Relaxed structures from a DFT study of As on Ga's site at the Ga core of the Frank partial of vacancy type in GaAs (F-43m)

They can include metastable forms and reference structures, such as a clean host or a free molecule. Learned potentials proposed many of the starting structures, and made any amorphous part.

The defect in the dipole's cell (As309Ga307, charge +2), relaxed in r2SCAN:
616
Lattice="21.3215 -21.2769 -1.8854 20.0624 21.2769 1.9412 0 0 16.0337" pbc="T T T"
Ga 30.582 -3.908 -0.051
Ga 26.294 -11.027 0.03
As 26.302 -8.562 0.041
Ga 28.553 -7.584 0.012
As 33.083 -7.474 0.045
Ga 7.862 -6.637 0.04
Ga 35.282 -6.268 0.044
As 7.911 -4.169 0.029
As 35.291 -3.738 0.042
Ga 10.274 -3.615 -0.031
Ga 3.353 -2.954 0.026
Ga 37.649 -2.851 0.047
As 3.499 -0.469 0.04
As 37.721 -0.355 0.041
As 19.113 -18.342 0.086
Ga 21.5 -17.578 0.09
As 21.589 -15.115 0.071
Ga 23.946 -14.333 0.059
Ga 16.943 -14.114 0.073
As 23.975 -11.868 0.052
As 16.997 -11.645 0.07
Ga 19.346 -10.955 0.067
Ga 12.431 -10.404 0.076
As 19.376 -8.504 0.069
As 12.443 -7.948 0.089
Ga 21.7 -7.755 0.061
Ga 14.815 -7.39 0.062
As 21.702 -5.309 0.068
As 28.498 -5.154 0.067
As 14.843 -4.958 0.066
Ga 23.999 -4.526 0.073
Ga 17.192 -4.328 0.074
As 24.084 -2.093 0.102
As 17.244 -1.909 0.094
Ga 19.563 -1.174 0.072
Ga 12.695 -0.594 0.098
Ga 26.35 -1.219 0.214
Ga 14.954 2.118 0.221
As 12.601 1.737 0.872
Ga 9.472 7.574 1.784
As 7.361 6.189 1.938
As 14.097 7.654 1.925
As 9.531 10.034 1.871
As 16.311 11.025 1.946
Ga 11.692 11.317 1.922
As 18.64 14.323 1.949
Ga 27.46 -14.286 2.033
As 27.475 -11.781 2.042
Ga 29.686 -10.618 2.01
As 29.762 -8.149 2.033
Ga 25.143 -7.773 2.05
Ga 31.874 -6.744 2.017
As 31.853 -4.192 2.007
As 4.504 -3.833 2.028
Ga 6.891 -3.163 2.031
Ga 34.065 -2.928 2.031
As 7.173 -0.65 2.022
As 34.092 -0.319 2.024
Ga 4.814 0.32 2.018
Ga 38.958 0.455 2.045
Ga 31.877 0.897 2.033
As 4.971 2.821 2.008
As 32.139 3.416 1.987
Ga 7.376 3.61 2.016
Ga 34.529 4.005 2.008
As 25.299 4.366 2.029
As 18.538 4.523 2.046
Ga 27.65 4.916 2.013
Ga 20.827 5.305 2.027
As 34.643 6.499 2.007
As 27.725 7.354 1.997
As 20.846 7.743 1.99
Ga 30.103 7.869 2.008
Ga 23.161 8.482 1.991
Ga 16.341 8.584 1.962
As 30.121 10.326 1.997
As 23.187 10.924 1.976
Ga 25.526 11.606 1.982
Ga 18.615 11.868 1.959
As 25.56 14.053 1.972
Ga 20.978 15.107 1.96
As 21.047 17.565 1.952
As 22.684 -18.406 2.098
Ga 17.939 -17.495 2.086
As 25.121 -15.145 2.066
As 18.062 -15.017 2.077
Ga 20.425 -14.283 2.075
As 20.477 -11.82 2.069
As 13.54 -11.347 2.067
Ga 22.814 -11.051 2.058
Ga 15.897 -10.726 2.073
As 22.835 -8.594 2.061
As 15.915 -8.274 2.077
As 8.955 -7.563 2.052
Ga 18.266 -7.63 2.073
Ga 11.307 -6.961 2.063
As 25.129 -5.326 2.067
As 18.283 -5.193 2.081
As 11.32 -4.478 2.071
Ga 20.599 -4.457 2.074
Ga 27.372 -4.373 2.095
Ga 13.731 -4.115 2.071
As 20.653 -2.02 2.083
As 13.697 -1.72 2.078
Ga 22.951 -1.247 2.089
Ga 16.074 -1.076 2.084
As 22.982 1.182 2.06
As 16.255 1.316 2.098
Ga 25.293 1.959 2.065
Ga 18.522 2.093 2.067
Ga 13.995 5.261 2.13
As 27.627 -1.967 2.179
As 11.57 4.747 2.537
As 12.745 1.5 3.39
As 10.851 6.886 3.66
Ga 12.903 8.271 3.91
As 12.902 10.702 3.928
Ga 15.137 11.771 3.948
As 15.154 14.248 3.938
Ga 17.471 15.129 3.95
As 17.508 17.598 3.94
As 19.974 20.877 3.944
Ga 26.274 -11.041 4.047
As 12.441 -7.941 4.044
Ga 28.512 -7.587 4.033
As 33.065 -7.442 4.018
Ga 35.277 -6.261 4.046
As 35.283 -3.737 4.034
Ga 3.354 -2.958 4.024
Ga 29.473 -1.695 3.959
As 3.505 -0.474 3.997
As 37.716 -0.355 4.045
Ga 1.167 0.398 3.991
As 30.52 0.475 4.034
Ga 35.368 0.512 4.034
Ga 15.04 2.111 4.033
As 8.555 2.616 4.045
As 35.616 3.042 4.021
Ga 3.752 3.654 3.993
As 28.724 4.097 4.037
Ga 31.117 4.439 4.015
As 21.911 4.456 4.041
Ga 24.22 5.199 4.046
Ga 17.435 5.347 4.049
As 31.206 6.91 4.002
Ga 33.571 7.466 4.013
As 24.269 7.628 3.999
As 17.442 7.779 3.987
Ga 26.613 8.272 3.98
Ga 19.738 8.588 3.996
As 26.641 10.708 3.98
As 19.75 11.035 3.971
Ga 29.015 11.255 3.995
Ga 22.076 11.799 3.977
As 22.12 14.255 3.967
Ga 24.472 14.971 3.978
Ga 19.876 18.401 3.951
As 19.111 -18.345 4.093
Ga 21.498 -17.585 4.101
As 21.583 -15.121 4.083
Ga 23.938 -14.344 4.074
Ga 16.946 -14.114 4.079
As 23.961 -11.879 4.065
As 16.997 -11.648 4.074
Ga 19.347 -10.959 4.074
Ga 12.436 -10.398 4.055
As 26.279 -8.582 4.054
As 19.372 -8.509 4.075
Ga 21.696 -7.765 4.067
Ga 14.81 -7.377 4.086
Ga 7.855 -6.631 4.055
As 21.691 -5.323 4.076
As 28.504 -5.195 4.061
As 14.827 -4.938 4.099
Ga 23.989 -4.545 4.072
Ga 17.181 -4.33 4.085
As 7.897 -4.16 4.061
Ga 30.539 -3.843 4.05
Ga 37.642 -2.851 4.051
As 24.017 -2.115 4.108
As 17.217 -1.909 4.077
Ga 26.287 -1.291 4.095
Ga 19.526 -1.165 4.071
Ga 12.704 -0.785 4.14
Ga 8.245 0.115 4.147
As 26.372 1.108 4.066
As 19.552 1.265 4.101
Ga 21.853 2.022 4.06
As 15.173 4.505 4.091
Ga 10.265 -3.64 4.177
Ga 11.027 3.094 4.253
As 10.35 -1.223 4.816
Ga 28.59 1.802 4.792
Ga 9.557 7.328 5.782
As 9.601 9.881 5.827
As 7.348 6.15 5.899
As 14 7.519 5.941
Ga 11.681 11.326 5.911
Ga 27.494 -14.311 6.047
As 27.49 -11.804 6.037
Ga 29.718 -10.673 5.954
As 29.778 -8.197 6.003
Ga 31.89 -6.785 6.029
As 31.897 -4.268 6.024
As 4.468 -3.848 6.037
Ga 34.08 -2.952 6.041
As 34.133 -0.342 6.04
Ga 4.665 0.341 6.027
Ga 31.932 0.848 6.028
Ga 25.216 1.909 6.045
As 4.953 2.823 5.997
As 32.154 3.395 6.013
Ga 7.375 3.602 6.015
Ga 34.526 4.013 6.024
As 25.335 4.341 6.03
Ga 27.669 5.05 6.019
Ga 20.811 5.295 6.048
As 34.648 6.502 6.019
As 27.71 7.451 6.004
As 20.858 7.736 5.999
Ga 30.109 7.873 5.999
Ga 16.254 8.516 5.98
Ga 23.169 8.486 6.001
As 30.127 10.331 5.998
As 23.188 10.926 5.985
As 16.287 10.978 5.959
Ga 25.533 11.587 5.989
Ga 18.595 11.845 5.971
As 25.56 14.039 5.985
As 18.63 14.306 5.957
Ga 20.971 15.098 5.966
As 21.045 17.559 5.956
As 22.694 -18.406 6.11
Ga 17.943 -17.492 6.093
As 25.138 -15.148 6.075
As 18.063 -15.011 6.086
Ga 20.424 -14.28 6.084
As 20.477 -11.817 6.079
As 13.533 -11.318 6.074
Ga 22.812 -11.046 6.069
Ga 15.9 -10.736 6.078
As 22.836 -8.589 6.071
As 15.915 -8.29 6.08
Ga 25.144 -7.76 6.057
As 8.969 -7.572 6.056
Ga 18.265 -7.636 6.081
Ga 11.357 -7.092 6.076
As 25.146 -5.311 6.066
As 18.274 -5.201 6.088
As 11.405 -4.664 6.085
Ga 20.589 -4.465 6.078
Ga 27.405 -4.367 6.056
Ga 13.741 -4.01 6.106
Ga 6.833 -3.163 6.062
As 20.6 -2.03 6.088
As 27.732 -1.944 6.068
Ga 22.896 -1.255 6.084
Ga 16.198 -1.035 6.105
As 6.923 -0.634 6.083
Ga 38.968 0.451 6.051
As 22.929 1.172 6.063
As 16.052 1.368 6.142
Ga 18.385 2.108 6.091
As 18.509 4.534 6.076
Ga 13.901 5.071 6.078
As 13.849 -1.566 6.151
As 12.106 3.436 6.388
As 10.377 -1.187 7.347
Ga 28.609 1.806 7.269
As 10.702 6.87 7.842
Ga 12.829 8.205 7.929
As 12.873 10.669 7.92
As 15.144 14.243 7.94
As 17.507 17.599 7.945
Ga 26.288 -11.039 8.044
Ga 28.538 -7.617 8.016
As 33.08 -7.467 8.03
As 28.519 -5.214 8.036
As 7.911 -4.17 8.046
Ga 30.561 -3.867 8.02
Ga 10.274 -3.616 7.986
Ga 3.353 -2.954 8.042
Ga 26.314 -1.272 8.047
Ga 8.33 0.211 7.964
Ga 1.163 0.399 8.03
As 30.541 0.489 8.033
Ga 35.377 0.51 8.047
As 26.391 1.124 8.024
As 8.585 2.826 8.044
As 35.625 3.043 8.027
Ga 3.771 3.653 8.002
As 28.735 4.109 8.003
As 21.923 4.452 8.048
Ga 31.126 4.479 7.992
Ga 24.23 5.194 8.017
As 31.208 6.94 8.004
Ga 33.575 7.49 8.016
As 24.27 7.625 8.011
As 17.45 7.779 7.982
Ga 26.613 8.272 8.025
Ga 19.744 8.586 7.992
As 26.638 10.706 8.005
As 19.751 11.032 7.977
Ga 29.012 11.249 8.001
Ga 15.112 11.758 7.95
Ga 22.074 11.796 7.986
As 22.111 14.249 7.975
Ga 24.459 14.96 7.982
Ga 17.465 15.128 7.955
Ga 19.881 18.403 7.957
As 20 20.88 7.95
As 19.112 -18.341 8.1
Ga 21.498 -17.58 8.105
As 21.587 -15.117 8.087
Ga 23.943 -14.338 8.075
Ga 16.958 -14.098 8.09
As 23.97 -11.875 8.069
As 17.003 -11.634 8.087
Ga 19.352 -10.951 8.084
Ga 12.434 -10.402 8.091
As 26.29 -8.582 8.053
As 19.375 -8.502 8.085
As 12.442 -7.946 8.106
Ga 21.699 -7.758 8.074
Ga 14.816 -7.391 8.08
Ga 7.863 -6.638 8.056
Ga 35.28 -6.266 8.058
As 21.694 -5.315 8.08
As 14.84 -4.958 8.085
Ga 23.992 -4.539 8.061
Ga 17.189 -4.33 8.097
As 35.291 -3.739 8.051
Ga 37.648 -2.852 8.062
As 24.043 -2.109 8.054
As 17.233 -1.91 8.128
Ga 29.522 -1.699 8.146
Ga 19.549 -1.172 8.118
Ga 12.696 -0.596 8.119
As 3.499 -0.47 8.056
As 37.722 -0.357 8.056
As 19.563 1.259 8.067
Ga 21.862 2.017 8.069
As 15.116 4.518 8.122
Ga 17.39 5.35 8.084
Ga 14.955 2.114 8.242
Ga 10.725 4.363 8.159
As 12.6 1.735 8.891
Ga 9.472 7.572 9.805
As 14.095 7.655 9.932
As 9.531 10.031 9.894
Ga 11.689 11.323 9.92
Ga 29.683 -10.617 10.033
As 29.757 -8.15 10.049
Ga 31.903 -6.81 10.037
Ga 27.383 -4.373 10.004
As 31.91 -4.303 10.008
As 4.504 -3.833 10.045
Ga 6.891 -3.164 10.048
Ga 34.068 -2.944 10.046
As 27.685 -1.963 9.955
As 7.172 -0.651 10.039
As 34.09 -0.306 10.043
Ga 4.813 0.32 10.035
Ga 31.931 1.023 9.99
Ga 25.306 1.947 10.03
As 4.97 2.821 10.024
As 32.178 3.504 10.009
Ga 7.375 3.61 10.033
Ga 34.562 4.044 10.026
As 25.309 4.359 10.038
Ga 27.658 4.923 10.028
Ga 20.828 5.306 10.048
As 7.36 6.187 9.956
As 34.661 6.528 10.022
As 27.727 7.361 10.014
As 20.846 7.744 10.01
Ga 30.107 7.872 10.009
Ga 23.162 8.482 10.012
Ga 16.339 8.585 9.977
As 30.122 10.329 10.008
As 23.187 10.925 9.995
As 16.31 11.026 9.96
Ga 25.527 11.605 10
Ga 18.614 11.869 9.976
As 25.561 14.052 9.99
As 18.639 14.323 9.964
Ga 20.978 15.107 9.976
As 21.046 17.566 9.969
As 22.684 -18.405 10.115
Ga 17.949 -17.488 10.103
As 25.12 -15.145 10.083
As 18.071 -15.008 10.094
Ga 20.432 -14.277 10.093
Ga 27.459 -14.286 10.051
As 20.483 -11.814 10.087
As 27.474 -11.782 10.058
As 13.55 -11.327 10.085
Ga 22.818 -11.046 10.075
Ga 15.908 -10.713 10.091
As 22.839 -8.588 10.076
As 15.923 -8.262 10.095
Ga 25.147 -7.767 10.058
As 8.956 -7.563 10.069
Ga 18.275 -7.621 10.091
Ga 11.308 -6.96 10.082
As 25.137 -5.318 10.061
As 18.293 -5.184 10.1
As 11.321 -4.477 10.089
Ga 20.611 -4.45 10.09
Ga 13.732 -4.114 10.091
As 20.701 -2.015 10.105
As 13.697 -1.719 10.103
Ga 23.021 -1.252 10.1
Ga 16.074 -1.076 10.117
Ga 38.958 0.456 10.061
As 22.995 1.179 10.071
As 16.255 1.316 10.121
Ga 18.522 2.095 10.091
As 18.538 4.524 10.067
Ga 13.993 5.262 10.142
As 11.569 4.746 10.551
As 12.745 1.501 11.41
As 10.851 6.883 11.679
Ga 12.903 8.27 11.917
As 12.901 10.7 11.928
Ga 28.518 -7.534 12.04
As 33.095 -7.5 12.033
Ga 30.595 -3.939 12.007
Ga 3.354 -2.957 12.041
Ga 26.52 -1.217 12.008
As 3.504 -0.474 12.014
Ga 1.167 0.398 12.008
Ga 35.372 0.52 12.047
As 30.634 0.635 12.034
As 35.628 3.056 12.038
Ga 3.752 3.654 12.01
Ga 31.145 4.506 12.026
As 31.216 6.96 12.019
Ga 33.588 7.49 12.028
As 24.274 7.619 12.015
As 17.44 7.782 12.003
Ga 26.616 8.274 11.999
Ga 19.736 8.59 12.014
As 26.642 10.709 11.998
As 19.749 11.037 11.988
Ga 29.017 11.254 12.012
Ga 15.136 11.769 11.963
Ga 22.075 11.8 11.996
As 15.155 14.247 11.95
As 22.12 14.255 11.984
Ga 24.472 14.971 11.995
Ga 17.471 15.13 11.965
As 17.509 17.599 11.956
Ga 19.876 18.401 11.967
As 19.974 20.878 11.961
As 19.115 -18.342 12.112
Ga 21.501 -17.581 12.119
As 21.587 -15.117 12.101
Ga 23.943 -14.337 12.091
Ga 16.967 -14.09 12.096
As 23.967 -11.87 12.083
As 17.013 -11.627 12.093
Ga 26.28 -11.025 12.062
Ga 19.36 -10.942 12.092
Ga 12.44 -10.39 12.076
As 26.291 -8.559 12.069
As 19.388 -8.492 12.093
As 12.446 -7.935 12.063
Ga 21.714 -7.746 12.082
Ga 14.815 -7.37 12.106
Ga 7.855 -6.633 12.073
Ga 35.284 -6.272 12.065
As 21.722 -5.298 12.09
As 28.474 -5.117 12.053
As 14.835 -4.932 12.118
Ga 24.024 -4.518 12.07
Ga 17.19 -4.324 12.105
As 7.897 -4.162 12.078
As 35.292 -3.739 12.05
Ga 37.648 -2.847 12.069
As 24.201 -2.088 12.099
As 17.247 -1.905 12.098
Ga 19.567 -1.168 12.093
As 37.718 -0.351 12.063
As 26.406 1.158 12.054
As 19.564 1.263 12.119
Ga 21.866 2.017 12.072
Ga 15.039 2.117 12.053
As 8.554 2.616 12.062
As 28.757 4.125 12.053
As 15.169 4.511 12.107
As 21.918 4.452 12.058
Ga 24.229 5.187 12.058
Ga 17.433 5.35 12.067
Ga 10.264 -3.64 12.195
Ga 12.701 -0.784 12.159
Ga 8.244 0.115 12.164
Ga 11.025 3.094 12.269
Ga 30.199 -1.636 12.499
As 10.347 -1.223 12.834
Ga 28.612 1.833 12.802
Ga 9.557 7.327 13.802
As 9.597 9.877 13.848
As 7.348 6.15 13.918
Ga 11.696 11.287 13.93
Ga 29.709 -10.661 13.97
As 29.765 -8.178 14.017
Ga 31.925 -6.872 14.046
As 31.953 -4.388 14.018
Ga 4.665 0.341 14.045
Ga 32.005 1.042 14.043
As 4.953 2.823 14.014
As 32.198 3.526 14.043
Ga 7.374 3.602 14.033
Ga 34.578 4.061 14.044
As 25.35 4.331 14.045
Ga 27.681 5.055 14.038
As 34.672 6.541 14.038
As 13.996 7.526 13.956
As 27.713 7.455 14.024
As 20.858 7.735 14.014
Ga 30.11 7.887 14.024
Ga 16.252 8.518 13.997
Ga 23.171 8.482 14.016
As 30.131 10.341 14.02
As 23.188 10.923 14.001
As 16.285 10.98 13.975
Ga 25.532 11.587 14.008
Ga 18.593 11.846 13.987
As 25.56 14.039 14.002
As 18.629 14.308 13.974
Ga 20.97 15.099 13.983
As 21.045 17.56 13.973
As 22.695 -18.404 14.128
Ga 17.948 -17.489 14.114
As 25.139 -15.145 14.092
As 18.065 -15.009 14.104
Ga 20.426 -14.277 14.103
Ga 27.494 -14.307 14.064
As 20.479 -11.813 14.097
As 27.488 -11.798 14.054
As 13.538 -11.313 14.094
Ga 22.814 -11.043 14.087
Ga 15.903 -10.729 14.097
As 22.837 -8.585 14.09
As 15.924 -8.283 14.097
Ga 25.143 -7.766 14.077
As 8.97 -7.571 14.075
Ga 18.272 -7.627 14.098
Ga 11.357 -7.09 14.094
As 25.12 -5.315 14.092
As 18.292 -5.192 14.104
As 11.406 -4.663 14.102
Ga 20.609 -4.457 14.094
Ga 27.377 -4.418 14.098
Ga 13.742 -4.007 14.123
As 4.468 -3.848 14.054
Ga 6.833 -3.163 14.079
Ga 34.088 -2.969 14.059
As 20.686 -2.024 14.096
Ga 23.012 -1.262 14.092
Ga 16.202 -1.031 14.113
As 6.923 -0.634 14.1
As 34.124 -0.32 14.052
Ga 38.969 0.454 14.069
As 22.946 1.165 14.076
Ga 25.229 1.895 14.062
Ga 18.39 2.11 14.104
As 18.509 4.536 14.09
Ga 13.897 5.078 14.094
Ga 20.811 5.294 14.061
As 27.535 -1.97 14.23
As 13.852 -1.564 14.165
As 16.056 1.372 14.157
As 12.107 3.437 14.403
As 29.915 -1.687 14.978
Ga 28.576 1.811 15.272
As 10.377 -1.187 15.362
As 10.706 6.865 15.86
Ga 8.33 0.21 15.981
Ga 1.164 0.4 16.048
As 30.531 0.477 15.965
As 35.63 3.045 16.045
Ga 3.772 3.654 16.019
As 28.746 4.105 16.022
Ga 31.129 4.505 16.037
Ga 24.232 5.186 16.03
As 31.21 6.957 16.035
Ga 33.579 7.497 16.04
As 24.271 7.618 16.025
As 17.449 7.78 15.998
Ga 12.832 8.2 15.955
Ga 26.612 8.272 16.044
Ga 19.743 8.587 16.006
As 12.877 10.662 15.952
As 26.638 10.706 16.023
As 19.75 11.033 15.993
Ga 29.01 11.25 16.023
Ga 15.113 11.754 15.97
Ga 22.074 11.795 16.001
As 15.147 14.241 15.962
As 22.111 14.248 15.991
Ga 24.459 14.961 15.999
Ga 17.467 15.129 15.974
As 17.509 17.6 15.964
Ga 19.882 18.404 15.975
As 20 20.881 15.968
Ga 35.376 0.513 16.053
As 26.381 1.155 16.08
As 19.568 1.258 16.077
Ga 21.868 2.014 16.083
As 8.585 2.824 16.061
As 21.924 4.449 16.059
As 15.113 4.522 16.137
Ga 17.389 5.351 16.098
Ga 10.726 4.359 16.178
